Relaxed structures: I-42m V3S(110) on Imm2 SrSi6N8(100)

3 cells of V3S(110) on 2 of SrSi6N8(100), with [1-1-3] along [010]; the film is strained by +1.7% and −2.6% in the plane and +0.7% along its normal. The learned potential PET-MAD placed the film on the substrate, for up to three pairs of terminations. DFT then relaxed up to 6 Å on each side of the interface, with the rest of the substrate held and the rest of the film rigid, and the same atoms of each slab alone.

The interface (80 N, 24 S, 60 Si, 10 Sr and 72 V atoms), relaxed in r2SCAN+rVV10:
246
Lattice="0 9.2684 0 -9.6134 0 0 0 0 46.08" pbc="T T F"
N -9.262 4.637 6.669
N -4.455 4.637 6.669
N -6.465 2.546 7.488
N -1.658 2.546 7.488
Si -5.025 3.321 7.462
Si -0.218 3.321 7.462
Si -5.03 5.946 7.468
Si -0.223 5.946 7.468
N -6.464 6.727 7.488
N -1.658 6.727 7.488
N -8.914 2.849 8.85
N -4.107 2.849 8.85
Si -7.24 3.364 8.764
Si -2.433 3.364 8.764
Si -7.24 5.908 8.763
Si -2.434 5.908 8.763
N -8.914 6.42 8.854
N -4.107 6.42 8.854
Sr -4.868 9.264 9.127
Sr -0.062 9.264 9.127
N -6.558 2.812 10.307
N -1.751 2.812 10.307
N -6.556 6.452 10.31
N -1.75 6.452 10.31
Si -4.85 3.138 10.456
Si -0.044 3.138 10.456
Si -4.848 6.125 10.458
Si -0.042 6.125 10.458
N -6.997 9.266 10.488
N -2.191 9.266 10.488
N -9.308 4.631 11.112
N -4.501 4.631 11.112
Si -7.262 1.507 11.203
Si -2.456 1.507 11.203
Si -7.262 7.758 11.203
Si -2.455 7.758 11.203
N -8.972 1.814 11.36
N -4.166 1.814 11.36
N -8.972 7.451 11.363
N -4.166 7.451 11.363
Si -4.898 1.177 12.798
Si -0.091 1.177 12.798
N -6.56 1.702 12.798
N -1.753 1.702 12.798
Sr -7.21 4.634 12.798
Sr -2.404 4.634 12.798
N -6.56 7.567 12.798
N -1.753 7.567 12.798
Si -4.898 8.091 12.798
Si -0.091 8.091 12.798
N -8.967 1.829 14.229
N -4.16 1.829 14.229
N -8.967 7.439 14.229
N -4.16 7.439 14.229
Si -7.264 1.487 14.398
Si -2.457 1.487 14.398
N -9.346 4.634 14.435
N -4.539 4.634 14.435
Si -7.264 7.781 14.398
Si -2.457 7.781 14.398
N -6.942 0 15.092
N -2.136 0 15.092
Si -4.861 3.147 15.13
Si -0.054 3.147 15.13
Si -4.861 6.121 15.13
Si -0.054 6.121 15.13
N -6.564 2.805 15.298
N -1.757 2.805 15.298
N -6.564 6.463 15.298
N -1.757 6.463 15.298
Sr -4.807 0 16.73
Sr 0 0 16.73
N -8.963 2.933 16.73
N -4.156 2.933 16.73
Si -7.301 3.457 16.73
Si -2.495 3.457 16.73
Si -7.301 5.812 16.73
Si -2.495 5.812 16.73
N -8.963 6.336 16.73
N -4.156 6.336 16.73
N -6.564 2.805 18.161
N -1.757 2.805 18.161
N -6.564 6.463 18.161
N -1.757 6.463 18.161
Si -4.861 3.147 18.329
Si -0.054 3.147 18.329
Si -4.861 6.121 18.329
Si -0.054 6.121 18.329
N -6.942 0 18.367
N -2.136 0 18.367
N -9.346 4.634 19.024
N -4.539 4.634 19.024
Si -7.264 1.487 19.061
Si -2.457 1.487 19.061
Si -7.264 7.781 19.061
Si -2.457 7.781 19.061
N -8.967 1.829 19.23
N -4.16 1.829 19.23
N -8.967 7.439 19.23
N -4.16 7.439 19.23
Si -4.898 1.177 20.661
Si -0.091 1.177 20.661
N -6.56 1.702 20.661
N -1.753 1.702 20.661
Sr -7.21 4.634 20.661
Sr -2.404 4.634 20.661
N -6.56 7.567 20.661
N -1.753 7.567 20.661
Si -4.898 8.091 20.661
Si -0.091 8.091 20.661
N -8.953 1.84 22.071
N -4.157 1.812 22.095
N -4.172 7.44 22.094
N -8.974 7.462 22.079
Si -7.252 1.518 22.276
Si -2.446 1.483 22.253
N -4.557 4.628 22.32
N -9.318 4.661 22.338
Si -2.459 7.742 22.27
Si -7.271 7.794 22.273
N -6.963 0.021 22.994
Si -4.844 3.135 23.022
Si -0.033 3.156 22.986
Si -4.887 6.12 23.014
Si -0.057 6.155 23.02
N -2.18 9.25 22.988
N -1.733 2.791 23.121
N -6.535 2.801 23.203
N -1.778 6.423 23.165
N -6.562 6.53 23.216
Sr -4.657 9.246 24.313
Sr -9.555 0.109 24.422
N -8.874 2.851 24.544
N -4.135 2.789 24.603
Si -2.454 3.296 24.641
Si -7.284 3.55 24.604
Si -2.539 5.693 24.587
Si -7.358 5.887 24.648
N -4.174 6.348 24.579
N -8.971 6.545 24.568
N -1.638 2.488 25.889
N -1.822 6.22 26.041
Si -0.066 3.143 26.062
N -6.517 3.229 26.122
Si -4.761 3.156 26.219
N -6.612 6.28 26.17
Si -4.85 6.286 26.225
Si -0.11 6.423 26.197
N -9.167 4.747 26.569
N -4.207 4.696 26.754
V -2.684 5.542 27.634
V -7.328 4.755 27.662
V -0.777 1.702 27.855
V -6.307 2.326 27.878
V -7.077 7.461 27.899
V -9.423 8.377 27.992
V -3.768 1.356 28.08
V -4.052 7.821 28.107
S -2.066 8.994 28.215
S -5.742 0.124 28.368
V -0.492 4.462 28.37
S -8.465 2.813 28.607
S -2.453 3.269 28.578
S -5.431 6.103 28.79
V -4.727 3.888 28.89
S -8.791 6.283 28.853
V -7.911 0.631 29.085
V -1.508 6.886 29.273
V -0.784 0.148 30.402
V -5.383 1.474 30.42
V -5.962 8.188 30.395
V -3.362 8.805 30.363
V -2.842 2 30.461
V -0.205 2.587 30.485
V -7.098 3.208 30.452
V -2.248 4.58 30.505
V -6.707 5.701 30.549
V -3.904 6.309 30.471
V -8.602 7.755 30.552
V -9.227 4.997 30.685
V -4.783 3.826 31.625
V -7.958 0.729 31.657
V -1.55 6.928 31.701
S -2.126 9.088 32.342
S -5.775 0.223 32.357
S -8.522 2.919 32.361
S -2.598 3.304 32.413
S -5.307 5.985 32.384
S -8.979 6.424 32.466
V -3.842 1.423 32.824
V -0.838 1.672 32.822
V -7.002 7.622 32.84
V -4.038 7.866 32.831
V -0.642 4.507 32.867
V -7.235 4.774 32.866
V -6.389 2.33 33.131
V -3.185 5.42 33.131
V -9.594 8.509 33.131
V -7.991 0.783 34.478
V -4.787 3.872 34.478
V -1.582 6.962 34.478
V -2.436 0.142 34.752
V -2.229 2.978 34.752
V -8.845 3.231 34.752
V -8.638 6.068 34.752
V -5.64 6.321 34.752
V -5.434 9.157 34.752
S -0.512 1.345 35.182
S -4.186 1.772 35.151
S -6.921 4.435 35.182
S -0.982 4.862 35.151
S -3.717 7.524 35.182
S -7.39 7.951 35.151
V -6.388 2.255 35.885
V -3.184 5.345 35.885
V -9.593 8.434 35.885
V -4.388 0.532 37.095
V -1.704 1.094 37.128
V -8.798 1.665 37.117
V -3.819 2.987 37.123
V -1.183 3.622 37.095
V -8.113 4.184 37.128
V -5.593 4.755 37.117
V -0.615 6.077 37.123
V -7.592 6.711 37.095
V -4.908 7.273 37.128
V -2.389 7.844 37.117
V -7.024 9.166 37.123
V -6.353 2.29 38.376
V -3.148 5.38 38.376
V -9.557 8.469 38.376
V -2.531 0.156 39.168
V -2.214 2.909 39.175
V -8.94 3.245 39.168
V -8.623 5.998 39.175
V -5.735 6.335 39.168
V -5.418 9.088 39.175
S -0.525 1.268 39.355
S -4.234 1.757 39.368
S -6.934 4.358 39.355
S -1.03 4.846 39.368
S -3.729 7.447 39.355
S -7.439 7.936 39.368
V -7.838 0.911 39.483
V -4.633 4.001 39.483
V -1.429 7.09 39.483

The strained slab of I-42m V3S(110) alone (24 S and 72 V atoms), relaxed in r2SCAN+rVV10:
96
Lattice="0 9.2684 0 -9.6134 0 0 0 0 25.6" pbc="T T F"
V -6.323 2.503 7.17
S -8.6 2.887 7.218
V -3.12 5.591 7.169
S -5.395 5.976 7.209
V -9.528 8.681 7.166
S -2.191 9.065 7.206
S -5.859 0.274 7.282
V -3.84 1.431 7.298
V -0.969 1.776 7.283
S -2.655 3.364 7.28
V -0.636 4.521 7.297
V -7.378 4.865 7.283
S -9.064 6.453 7.28
V -7.045 7.61 7.297
V -4.173 7.955 7.282
V -8.007 0.816 8.174
V -4.801 3.908 8.175
V -1.597 6.998 8.175
V -2.884 2.114 9.438
V -0.221 2.678 9.43
V -9.294 5.204 9.439
V -6.63 5.767 9.432
V -6.089 8.293 9.438
V -3.425 8.856 9.431
V -0.836 0.182 9.454
V -5.494 1.536 9.457
V -7.245 3.272 9.451
V -2.289 4.626 9.458
V -4.041 6.362 9.454
V -8.699 7.715 9.459
V -8.059 0.771 10.683
V -4.854 3.861 10.684
V -1.65 6.95 10.684
S -5.872 0.267 11.398
S -8.611 2.929 11.382
S -2.667 3.357 11.398
S -5.407 6.018 11.383
S -9.076 6.446 11.399
S -2.202 9.108 11.383
V -3.914 1.464 11.837
V -0.933 1.723 11.843
V -0.709 4.554 11.837
V -7.342 4.813 11.843
V -7.118 7.644 11.837
V -4.138 7.902 11.843
V -6.478 2.365 12.132
V -3.273 5.455 12.132
V -0.069 8.544 12.132
V -8.08 0.818 13.48
V -4.875 3.907 13.48
V -1.671 6.997 13.48
V -2.524 0.176 13.753
V -2.318 3.013 13.754
V -8.933 3.266 13.753
V -8.727 6.103 13.754
V -5.729 6.355 13.753
V -5.522 9.192 13.754
S -0.601 1.38 14.183
S -4.274 1.807 14.152
S -7.01 4.47 14.183
S -1.07 4.896 14.152
S -3.805 7.559 14.183
S -7.479 7.986 14.152
V -6.477 2.29 14.886
V -3.272 5.38 14.886
V -0.068 8.469 14.886
V -4.476 0.567 16.096
V -1.792 1.129 16.129
V -8.886 1.7 16.118
V -3.908 3.022 16.125
V -1.272 3.657 16.096
V -8.201 4.219 16.129
V -5.682 4.79 16.118
V -0.703 6.111 16.125
V -7.681 6.746 16.096
V -4.996 7.308 16.129
V -2.477 7.879 16.118
V -7.112 9.201 16.125
V -6.441 2.325 17.377
V -3.236 5.415 17.377
V -0.032 8.504 17.377
V -2.619 0.191 18.169
V -2.302 2.944 18.176
V -9.028 3.28 18.169
V -8.711 6.033 18.176
V -5.823 6.37 18.169
V -5.507 9.123 18.176
S -0.613 1.303 18.356
S -4.322 1.792 18.369
S -7.022 4.393 18.356
S -1.118 4.881 18.369
S -3.818 7.482 18.356
S -7.527 7.971 18.369
V -7.926 0.946 18.484
V -4.721 4.036 18.484
V -1.517 7.125 18.484
